Relaxed crystal structures

Na14Mn2O9 (P-3), relaxed in r2SCAN:
{"group": "P-3", "cell": {"a": 6.614, "c": 9.267}, "sites": [["Na", "2c", 0, 0, 0.2521], ["Na", "6g", 0.0395, 0.3602, 0.0912], ["Na", "6g", 0.0667, 0.6899, 0.4086], ["Mn", "2d", "1/3", "2/3", 0.7375], ["O", "1a", 0, 0, 0], ["O", "2d", "1/3", "2/3", 0.9601], ["O", "6g", 0.0538, 0.6955, 0.6627]]}

NaMn4P3 (I4mm), relaxed in r2SCAN:
{"group": "I4mm", "cell": {"a": 4.055, "c": 19.488}, "sites": [["Na", "2a", 0, 0, 0.2015], ["Mn", "4b", 0, 0.5, 0.0601], ["Mn", "4b", 0, 0.5, 0.9092], ["P", "2a", 0, 0, -0.0135], ["P", "2a", 0, 0, 0.6283], ["P", "2a", 0, 0, 0.3453]]}

Na4Mn2P2O (I4mm), relaxed in r2SCAN:
{"group": "I4mm", "cell": {"a": 4.073, "c": 19.064}, "sites": [["Mn", "4b", 0, 0.5, 0], ["P", "2a", 0, 0, 0.0717], ["P", "2a", 0, 0, 0.4297], ["Na", "2a", 0, 0, 0.6372], ["Na", "2a", 0, 0, 0.215], ["Na", "4b", 0, 0.5, 0.3272], ["O", "2a", 0, 0, 0.761]]}

Na11Mn8(PO4)P8 (P2), relaxed in r2SCAN:
{"group": "P2", "cell": {"a": 5.731, "b": 5.674, "c": 17.887, "beta": 91.8}, "sites": [["Na", "1a", 0, 0, 0], ["Na", "2e", 0.2239, 0.3243, 0.1662], ["Na", "2e", 0.7118, 0.8854, 0.1757], ["Na", "2e", 0.6496, 0.4772, 0.0703], ["Na", "2e", 0.2449, 0.8592, 0.4461], ["Na", "2e", 0.7445, 0.3597, 0.4461], ["Mn", "2e", 0.9825, 0.1099, 0.3088], ["Mn", "2e", 0.982, 0.6089, 0.3086], ["Mn", "2e", 0.4801, 0.1101, 0.3085], ["Mn", "2e", 0.4805, 0.6087, 0.308], ["P", "1c", 0.5, 0.0387, 0], ["P", "2e", 0.2212, 0.8543, 0.2309], ["P", "2e", 0.7269, 0.3638, 0.2291], ["P", "2e", 0.2395, 0.3594, 0.3871], ["P", "2e", 0.7382, 0.8599, 0.3864], ["O", "2e", 0.3359, 0.208, 0.0429], ["O", "2e", 0.6563, 0.8794, 0.0507]]}

Na11Mn8(PO4)P8 (C2), relaxed in r2SCAN:
{"group": "I2", "cell": {"a": 5.731, "b": 5.674, "c": 35.789, "beta": 91.81}, "sites": [["Na", "2a", 0, 0, 0], ["Na", "4c", 0.2236, 0.3246, 0.0832], ["Na", "4c", 0.7117, 0.8853, 0.0879], ["Na", "4c", 0.6494, 0.4769, 0.0352], ["Na", "4c", 0.2449, 0.859, 0.223], ["Na", "4c", 0.7444, 0.3601, 0.2232], ["Mn", "4c", 0.9823, 0.1101, 0.1544], ["Mn", "4c", 0.9818, 0.6089, 0.1544], ["Mn", "4c", 0.4799, 0.1102, 0.1542], ["Mn", "4c", 0.4803, 0.6088, 0.154], ["P", "2b", 0.5, 0.0383, 0], ["P", "4c", 0.221, 0.8544, 0.1155], ["P", "4c", 0.7267, 0.364, 0.1146], ["P", "4c", 0.2395, 0.3593, 0.1936], ["P", "4c", 0.7381, 0.8601, 0.1932], ["O", "4c", 0.3358, 0.2076, 0.0214], ["O", "4c", 0.6562, 0.879, 0.0254]]}

NaMnP (P4/nmm), relaxed in r2SCAN:
{"group": "P4/nmm", "origin": 2, "cell": {"a": 4.259, "c": 6.462}, "sites": [["Na", "2b", 0.75, 0.25, 0.5], ["Mn", "2a", 0.75, 0.25, 0], ["P", "2c", 0.25, 0.25, 0.2005]]}

Na11Mn8(AsO4)As8 (P2), relaxed in r2SCAN:
{"group": "P2", "cell": {"a": 5.909, "b": 5.855, "c": 18.246, "beta": 91.26}, "sites": [["Na", "1a", 0, 0, 0], ["Na", "2e", 0.2298, 0.3134, 0.1643], ["Na", "2e", 0.7241, 0.8659, 0.1743], ["Na", "2e", 0.6534, 0.4683, 0.0661], ["Na", "2e", 0.2465, 0.8427, 0.4444], ["Na", "2e", 0.7458, 0.3427, 0.4442], ["Mn", "2e", 0.9887, 0.0927, 0.3067], ["Mn", "2e", 0.9881, 0.5924, 0.3068], ["Mn", "2e", 0.4849, 0.0929, 0.3062], ["Mn", "2e", 0.4855, 0.5922, 0.3061], ["As", "1c", 0.5, 0.0263, 0], ["As", "2e", 0.2291, 0.8372, 0.2242], ["As", "2e", 0.7342, 0.3469, 0.2234], ["As", "2e", 0.2431, 0.3422, 0.3893], ["As", "2e", 0.7416, 0.8435, 0.3884], ["O", "2e", 0.3244, 0.2137, 0.0433], ["O", "2e", 0.6727, 0.8562, 0.0514]]}

Na10Mn13P12 (Pmm2), relaxed in r2SCAN:
{"group": "Pmm2", "cell": {"a": 4.083, "b": 4.084, "c": 39.506}, "sites": [["Mn", "1c", 0.5, 0, 0.0729], ["Mn", "1b", 0, 0.5, 0.0017], ["Mn", "1c", 0.5, 0, 0.0012], ["Mn", "1b", 0, 0.5, 0.1444], ["Mn", "1c", 0.5, 0, 0.1474], ["Mn", "1b", 0, 0.5, 0.3183], ["Mn", "1c", 0.5, 0, 0.3182], ["Mn", "1b", 0, 0.5, 0.4851], ["Mn", "1c", 0.5, 0, 0.4851], ["Mn", "1b", 0, 0.5, 0.6573], ["Mn", "1c", 0.5, 0, 0.6573], ["Mn", "1b", 0, 0.5, 0.8293], ["Mn", "1c", 0.5, 0, 0.8293], ["P", "1a", 0, 0, 0.0355], ["P", "1a", 0, 0, 0.1809], ["P", "1a", 0, 0, 0.3522], ["P", "1a", 0, 0, 0.5202], ["P", "1a", 0, 0, 0.6923], ["P", "1a", 0, 0, 0.8643], ["P", "1d", 0.5, 0.5, 0.1113], ["P", "1d", 0.5, 0.5, 0.2832], ["P", "1d", 0.5, 0.5, 0.4511], ["P", "1d", 0.5, 0.5, 0.6224], ["P", "1d", 0.5, 0.5, 0.7943], ["P", "1d", 0.5, 0.5, 0.9663], ["Na", "1d", 0.5, 0.5, 0.2079], ["Na", "1d", 0.5, 0.5, 0.5472], ["Na", "1d", 0.5, 0.5, 0.7191], ["Na", "1d", 0.5, 0.5, 0.8911], ["Na", "1a", 0, 0, 0.2561], ["Na", "1a", 0, 0, 0.5955], ["Na", "1a", 0, 0, 0.7675], ["Na", "1a", 0, 0, 0.9394], ["Na", "1b", 0, 0.5, 0.4017], ["Na", "1c", 0.5, 0, 0.4017]]}

Na10Mn13P12 (P-4m2), relaxed in r2SCAN:
{"group": "P-4m2", "cell": {"a": 4.043, "c": 39.908}, "sites": [["Mn", "1a", 0, 0, 0], ["Mn", "2e", 0, 0, 0.0715], ["Mn", "2f", 0.5, 0.5, 0.0714], ["Mn", "2e", 0, 0, 0.243], ["Mn", "2f", 0.5, 0.5, 0.243], ["Mn", "2e", 0, 0, 0.4143], ["Mn", "2f", 0.5, 0.5, 0.4143], ["P", "2g", 0, 0.5, 0.0375], ["P", "2g", 0, 0.5, 0.208], ["P", "2g", 0, 0.5, 0.3794], ["P", "2g", 0, 0.5, 0.8934], ["P", "2g", 0, 0.5, 0.7221], ["P", "2g", 0, 0.5, 0.5507], ["Na", "2g", 0, 0.5, 0.1332], ["Na", "2g", 0, 0.5, 0.3046], ["Na", "2g", 0, 0.5, 0.4759], ["Na", "2g", 0, 0.5, 0.8186], ["Na", "2g", 0, 0.5, 0.6472]]}

Na10Mn13P12 (P4mm), relaxed in r2SCAN:
{"group": "P4mm", "cell": {"a": 4.027, "c": 40.109}, "sites": [["Mn", "1b", 0.5, 0.5, 0.047], ["Mn", "2c", 0.5, 0, -0.0072], ["Mn", "2c", 0.5, 0, 0.138], ["Mn", "2c", 0.5, 0, 0.3091], ["Mn", "2c", 0.5, 0, 0.4801], ["Mn", "2c", 0.5, 0, 0.651], ["Mn", "2c", 0.5, 0, 0.822], ["P", "1a", 0, 0, 0.0278], ["P", "1a", 0, 0, 0.1731], ["P", "1a", 0, 0, 0.3442], ["P", "1a", 0, 0, 0.5151], ["P", "1a", 0, 0, 0.686], ["P", "1a", 0, 0, 0.857], ["P", "1b", 0.5, 0.5, 0.106], ["P", "1b", 0.5, 0.5, 0.2743], ["P", "1b", 0.5, 0.5, 0.4452], ["P", "1b", 0.5, 0.5, 0.6161], ["P", "1b", 0.5, 0.5, 0.7871], ["P", "1b", 0.5, 0.5, 0.9579], ["Na", "1b", 0.5, 0.5, 0.1993], ["Na", "1b", 0.5, 0.5, 0.3703], ["Na", "1b", 0.5, 0.5, 0.5413], ["Na", "1b", 0.5, 0.5, 0.7122], ["Na", "1b", 0.5, 0.5, 0.8831], ["Na", "1a", 0, 0, 0.2473], ["Na", "1a", 0, 0, 0.4184], ["Na", "1a", 0, 0, 0.5893], ["Na", "1a", 0, 0, 0.7603], ["Na", "1a", 0, 0, 0.9313]]}
